Relaxed surfaces of TaWB2 (Pmc21)

Miller indices refer to the conventional cell with roughly a = 3.1 Å, b = 4.6 Å, c = 6.0 Å. A slab's termination, or an adsorbate's site, needn't be the most stable one. Unless it was free, the lattice is the bulk crystal's, which may come from another functional.

A (102) slab (20 B, 10 Ta and 10 W atoms), relaxed in r2SCAN with the first 16 atoms held:
40
Lattice="4.5841 0 0 0 8.6754 0 0 0 24.359" pbc="T T F"
Ta 0.59 2.809 10.225
Ta 3.994 7.147 10.225
B 3.886 0.816 10.408
B 0.698 5.154 10.408
B 1.64 4.307 11.784
B 2.944 8.645 11.784
W 2.895 2.303 11.955
W 1.689 6.641 11.955
Ta 0.59 0.554 12.392
Ta 3.994 4.891 12.392
B 0.698 2.898 12.575
B 3.886 7.236 12.575
B 1.64 2.052 13.951
B 2.944 6.389 13.951
W 2.895 0.047 14.122
W 1.689 4.385 14.122
B 1.699 0.18 7.514
B 2.885 4.518 7.514
W 1.738 2.507 7.825
B 3.963 3.123 7.774
W 2.846 6.845 7.825
B 0.621 7.461 7.774
Ta 3.997 0.775 8.073
Ta 0.587 5.113 8.073
B 2.935 2.201 9.659
B 1.649 6.539 9.659
W 1.676 0.21 9.846
W 2.908 4.548 9.846
Ta 3.977 2.643 14.535
Ta 0.607 6.98 14.535
B 0.678 0.643 14.728
B 3.906 4.98 14.728
W 1.705 2.061 16.211
W 2.879 6.399 16.211
B 2.914 4.055 16.476
B 1.67 8.393 16.476
Ta 4.012 0.358 16.632
Ta 0.572 4.696 16.632
B 3.982 2.679 16.884
B 0.602 7.017 16.884

A (010) slab (12 B, 6 Ta and 6 W atoms), relaxed in r2SCAN:
24
Lattice="3.1281 0 0 0 6.0103 0 0 0 27.4725" pbc="T T F"
Ta 0 1.935 7.545
B 1.564 0.205 7.603
B 0 5.721 8.189
W 1.564 4.085 8.618
W 1.564 1.081 9.779
B 0 2.797 9.797
B 1.564 3.215 10.762
Ta 0 4.975 10.853
Ta 0 1.962 12.033
B 1.564 0.206 12.144
W 1.564 4.069 13.129
B 0 5.811 13.077
W 1.564 1.064 14.344
B 0 2.806 14.395
B 1.564 3.211 15.328
Ta 0 4.967 15.44
Ta 0 1.97 16.62
B 1.564 0.21 16.71
W 1.564 4.086 17.693
B 0 5.803 17.675
W 1.564 1.08 18.854
B 0 2.715 19.283
B 1.564 3.21 19.87
Ta 0 4.941 19.928

A (021) slab (20 B, 10 Ta and 10 W atoms), relaxed in r2SCAN with the first 12 atoms held:
40
Lattice="3.1281 0 0 0 12.8651 0 0 0 24.5826" pbc="T T F"
B 1.564 11.628 10.475
B 1.564 2.068 10.708
B 0 2.024 11.733
B 0 5.297 11.881
Ta 0 7.691 12.092
Ta 0 10.92 12.123
W 1.564 0.416 12.399
W 1.564 3.654 12.455
B 1.564 6.012 12.616
B 1.564 9.317 12.849
B 0 9.273 13.875
B 0 12.546 14.022
B 0 3.572 7.591
B 0 0.341 7.651
B 1.564 4.172 7.681
Ta 0 5.868 7.911
Ta 0 9.324 7.894
W 1.564 1.89 8.189
W 1.564 11.694 8.184
B 1.564 7.644 8.532
B 0 7.615 9.552
B 0 10.919 9.731
Ta 0 3.664 9.934
Ta 0 0.444 10.018
W 1.564 6.016 10.293
W 1.564 9.262 10.274
Ta 0 2.091 14.257
Ta 0 5.342 14.278
W 1.564 10.908 14.529
W 1.564 7.689 14.551
B 1.564 0.4 14.799
B 1.564 3.708 14.994
B 0 3.667 16.126
Ta 0 9.364 16.404
Ta 0 12.523 16.44
W 1.564 2.031 16.513
W 1.564 5.403 16.539
B 0 7.012 16.606
B 1.564 7.634 16.862
B 1.564 10.958 16.857

A (112) slab (24 B, 12 Ta and 12 W atoms), relaxed in r2SCAN with the first 16 atoms held:
48
Lattice="5.5496 0 0 -2.0234 7.9264 0 0 0 25.7907" pbc="T T F"
Ta 3.299 3.886 11.368
B -1.458 6.099 11.488
B -0.408 2.427 11.772
W 0.513 4.571 11.947
Ta 0.487 7.416 11.873
B 3.481 1.623 12.084
B 2.432 5.911 12.329
W 5.296 0.164 12.463
Ta 1.536 2.201 13.328
B 2.329 4.415 13.447
B 3.378 0.743 13.731
Ta -1.276 5.731 13.832
W 4.3 2.886 13.907
B -0.305 7.865 14.043
B 0.669 4.227 14.288
W 1.51 6.406 14.422
B 4.134 1.513 7.591
Ta 1.319 7.265 7.573
B 3.14 5.819 7.91
Ta 0.448 2.888 8.014
B 2.414 1.419 8.119
B 1.593 4.986 8.124
W 0.447 0.081 8.175
W 3.282 3.527 8.619
Ta -0.476 5.581 9.295
B 0.288 7.8 9.528
B 1.378 4.129 9.812
Ta 4.249 1.182 9.928
W 2.26 6.278 10.049
B -0.318 3.341 10.107
B -1.348 7.586 10.38
W 1.486 1.871 10.502
Ta 5.327 0.501 15.324
B 0.564 2.725 15.417
Ta 2.532 4.009 15.747
B -0.398 6.946 15.689
W 2.605 1.153 15.843
B 3.453 6.156 15.995
B 4.476 2.571 16.179
W -0.246 4.72 16.477
Ta 1.527 6.758 17.253
Ta 0.761 2.289 17.697
B 3.303 5.3 17.668
W -1.219 7.429 17.684
B 1.72 4.473 17.879
B 4.412 0.886 17.985
W 3.457 2.988 18.065
B 2.663 0.87 18.207

A (102) slab (16 B, 8 Ta and 8 W atoms), relaxed in RPBE with the first 16 atoms held:
32
Lattice="4.624 0 0 0 8.7497 0 0 0 22.2572" pbc="T T F"
B 2.906 2.301 6.232
B 1.718 6.676 6.232
W 1.747 0.279 6.549
B 3.995 0.893 6.507
W 2.877 4.654 6.549
B 0.629 5.268 6.507
Ta 0.589 2.902 6.806
Ta 4.035 7.277 6.806
B 1.654 4.359 8.386
B 2.97 8.734 8.386
W 2.923 2.337 8.557
W 1.701 6.712 8.557
Ta 0.597 0.578 9.002
Ta 4.027 4.953 9.002
B 0.707 2.943 9.185
B 3.917 7.318 9.185
B 1.654 2.06 10.584
B 2.97 6.435 10.584
W 2.877 0.041 10.76
W 1.747 4.415 10.76
Ta 4.012 2.673 11.154
Ta 0.612 7.048 11.154
B 0.665 0.653 11.355
B 3.959 5.027 11.355
W 1.722 2.071 12.858
W 2.902 6.446 12.858
B 2.936 4.082 13.133
B 1.688 8.457 13.133
Ta 4.044 0.358 13.281
Ta 0.58 4.732 13.281
B 4.019 2.701 13.53
B 0.605 7.075 13.53

A (102) slab (16 B, 8 Ta and 8 W atoms), relaxed in RPBE with the first 16 atoms held:
32
Lattice="4.624 0 0 0 8.7497 0 0 0 22.2572" pbc="T T F"
B 4.022 2.732 6.209
B 0.602 7.107 6.209
Ta 4.048 0.388 6.467
Ta 0.576 4.763 6.467
B 2.939 4.117 6.636
B 1.685 8.491 6.636
W 1.728 2.102 6.895
W 2.896 6.477 6.895
B 0.707 0.675 8.386
B 3.917 5.05 8.386
Ta 4.027 2.686 8.57
Ta 0.597 7.061 8.57
W 2.923 0.07 9.014
W 1.701 4.445 9.014
B 1.654 2.092 9.185
B 2.97 6.467 9.185
B 0.673 2.973 10.599
B 3.951 7.348 10.599
Ta 0.573 0.619 10.79
Ta 4.051 4.994 10.79
W 2.924 2.357 11.146
W 1.7 6.731 11.146
B 1.678 4.364 11.324
B 2.946 8.739 11.324
Ta 0.593 2.939 12.951
Ta 4.031 7.314 12.951
W 1.757 0.308 13.194
W 2.867 4.683 13.194
B 4.005 0.929 13.269
B 0.619 5.304 13.269
B 2.913 2.332 13.501
B 1.711 6.706 13.501

A (102) slab with N added as an adsorbate (32 B, 1 N, 16 Ta and 16 W atoms), relaxed in RPBE with the first 32 atoms held:
65
Lattice="-9.248 0 0 -4.624 -8.7497 0 0 0 22.2572" pbc="T T F"
B -10.966 -6.449 6.232
B -6.342 -6.449 6.232
B -7.53 -2.074 6.232
B -2.906 -2.074 6.232
W -12.125 -8.471 6.549
W -7.501 -8.471 6.549
B -9.877 -7.856 6.507
B -5.253 -7.856 6.507
W -10.995 -4.096 6.549
W -6.371 -4.096 6.549
B -8.619 -3.482 6.507
B -3.995 -3.482 6.507
Ta -8.659 -5.847 6.806
Ta -4.035 -5.847 6.806
Ta -9.837 -1.472 6.806
Ta -5.213 -1.472 6.806
B -7.594 -4.39 8.386
B -2.97 -4.39 8.386
B -6.278 -0.015 8.386
B -1.654 -0.015 8.386
W -10.949 -6.412 8.557
W -6.325 -6.412 8.557
W -7.547 -2.038 8.557
W -2.923 -2.038 8.557
Ta -13.275 -8.171 9.002
Ta -8.651 -8.171 9.002
Ta -9.845 -3.797 9.002
Ta -5.221 -3.797 9.002
B -8.542 -5.807 9.185
B -3.917 -5.807 9.185
B -9.955 -1.432 9.185
B -5.331 -1.432 9.185
B -12.217 -6.686 10.589
B -7.599 -6.677 10.573
B -6.283 -2.309 10.565
B -1.652 -2.313 10.568
W -7.501 -4.325 10.749
W -10.986 -8.713 10.768
W -6.364 -8.691 10.762
W -2.873 -4.328 10.767
Ta -5.23 -6.06 11.149
Ta -8.647 -1.694 11.127
Ta -4.008 -1.719 11.137
Ta -9.864 -6.084 11.166
B -9.88 -3.737 11.326
B -13.195 -8.093 11.366
B -8.573 -8.11 11.375
B -5.31 -3.706 11.402
W -7.536 -6.637 12.835
W -1.675 -2.309 12.825
W -12.154 -6.642 12.871
W -6.45 -2.285 12.85
B -2.885 -0.19 12.913
B -6.297 -4.644 12.986
B -7.604 -0.259 13.03
B -10.96 -4.677 13.183
Ta -9.808 -8.456 13.326
Ta -5.199 -8.34 13.288
Ta -8.692 -3.998 13.278
Ta -4.053 -3.911 13.327
B -9.854 -6.073 13.54
B -5.203 -6.004 13.523
B -8.66 -1.641 13.498
B -3.623 -1.574 13.684
N -4.957 -1.781 14.206

A (102) slab with N added as an adsorbate (32 B, 1 N, 16 Ta and 16 W atoms), relaxed in RPBE with the first 32 atoms held:
65
Lattice="-9.248 0 0 -4.624 -8.7497 0 0 0 22.2572" pbc="T T F"
B -10.966 -6.449 6.232
B -6.342 -6.449 6.232
B -7.53 -2.074 6.232
B -2.906 -2.074 6.232
W -12.125 -8.471 6.549
W -7.501 -8.471 6.549
B -9.877 -7.856 6.507
B -5.253 -7.856 6.507
W -10.995 -4.096 6.549
W -6.371 -4.096 6.549
B -8.619 -3.482 6.507
B -3.995 -3.482 6.507
Ta -8.659 -5.847 6.806
Ta -4.035 -5.847 6.806
Ta -9.837 -1.472 6.806
Ta -5.213 -1.472 6.806
B -7.594 -4.39 8.386
B -2.97 -4.39 8.386
B -6.278 -0.015 8.386
B -1.654 -0.015 8.386
W -10.949 -6.412 8.557
W -6.325 -6.412 8.557
W -7.547 -2.038 8.557
W -2.923 -2.038 8.557
Ta -13.275 -8.171 9.002
Ta -8.651 -8.171 9.002
Ta -9.845 -3.797 9.002
Ta -5.221 -3.797 9.002
B -8.542 -5.807 9.185
B -3.917 -5.807 9.185
B -9.955 -1.432 9.185
B -5.331 -1.432 9.185
B -12.22 -6.682 10.585
B -7.595 -6.687 10.572
B -6.269 -2.31 10.579
B -1.655 -2.302 10.575
W -10.986 -8.694 10.766
W -6.369 -8.699 10.752
W -7.504 -4.326 10.752
W -2.889 -4.328 10.755
Ta -5.249 -6.07 11.147
Ta -8.635 -1.713 11.14
Ta -9.85 -6.081 11.17
Ta -4.008 -1.688 11.156
B -5.278 -3.715 11.347
B -13.168 -8.093 11.38
B -8.572 -8.087 11.365
B -9.951 -3.741 11.39
W -7.476 -6.664 12.833
W -6.323 -2.299 12.844
W -1.725 -2.235 12.843
W -12.162 -6.647 12.902
B -10.894 -4.545 12.908
B -7.615 -0.289 12.927
B -6.296 -4.659 13.139
B -2.951 -0.272 13.147
Ta -5.217 -8.375 13.268
Ta -8.629 -3.989 13.28
Ta -4.034 -3.996 13.275
Ta -9.836 -8.376 13.353
B -5.199 -6.032 13.526
B -8.648 -1.662 13.5
B -4.009 -1.67 13.543
B -9.872 -5.92 13.713
N -10.678 -6.892 14.428

A (102) slab (32 B, 16 Ta and 16 W atoms), relaxed in RPBE with the first 32 atoms held:
64
Lattice="-9.248 0 0 -4.624 -8.7497 0 0 0 22.2572" pbc="T T F"
B -10.966 -6.449 6.232
B -6.342 -6.449 6.232
B -7.53 -2.074 6.232
B -2.906 -2.074 6.232
W -12.125 -8.471 6.549
W -7.501 -8.471 6.549
B -9.877 -7.856 6.507
B -5.253 -7.856 6.507
W -10.995 -4.096 6.549
W -6.371 -4.096 6.549
B -8.619 -3.482 6.507
B -3.995 -3.482 6.507
Ta -8.659 -5.847 6.806
Ta -4.035 -5.847 6.806
Ta -9.837 -1.472 6.806
Ta -5.213 -1.472 6.806
B -7.594 -4.39 8.386
B -2.97 -4.39 8.386
B -6.278 -0.015 8.386
B -1.654 -0.015 8.386
W -10.949 -6.412 8.557
W -6.325 -6.412 8.557
W -7.547 -2.038 8.557
W -2.923 -2.038 8.557
Ta -13.275 -8.171 9.002
Ta -8.651 -8.171 9.002
Ta -9.845 -3.797 9.002
Ta -5.221 -3.797 9.002
B -8.542 -5.807 9.185
B -3.917 -5.807 9.185
B -9.955 -1.432 9.185
B -5.331 -1.432 9.185
B -12.22 -6.686 10.583
B -7.596 -6.686 10.583
B -6.276 -2.311 10.583
B -1.653 -2.311 10.583
W -10.994 -8.706 10.758
W -6.37 -8.706 10.758
W -7.503 -4.331 10.759
W -2.879 -4.331 10.759
Ta -9.863 -6.074 11.152
Ta -5.238 -6.074 11.152
Ta -8.634 -1.699 11.153
Ta -4.01 -1.699 11.152
B -13.209 -8.097 11.355
B -8.585 -8.098 11.355
B -9.912 -3.722 11.355
B -5.288 -3.722 11.354
W -12.153 -6.676 12.855
W -7.529 -6.676 12.856
W -6.344 -2.3 12.855
W -1.72 -2.3 12.856
B -10.933 -4.663 13.125
B -6.31 -4.664 13.127
B -7.563 -0.288 13.13
B -2.939 -0.288 13.131
Ta -9.83 -8.389 13.279
Ta -5.206 -8.388 13.28
Ta -8.666 -4.014 13.28
Ta -4.042 -4.013 13.279
B -9.852 -6.046 13.525
B -5.228 -6.046 13.525
B -8.645 -1.671 13.527
B -4.021 -1.671 13.527
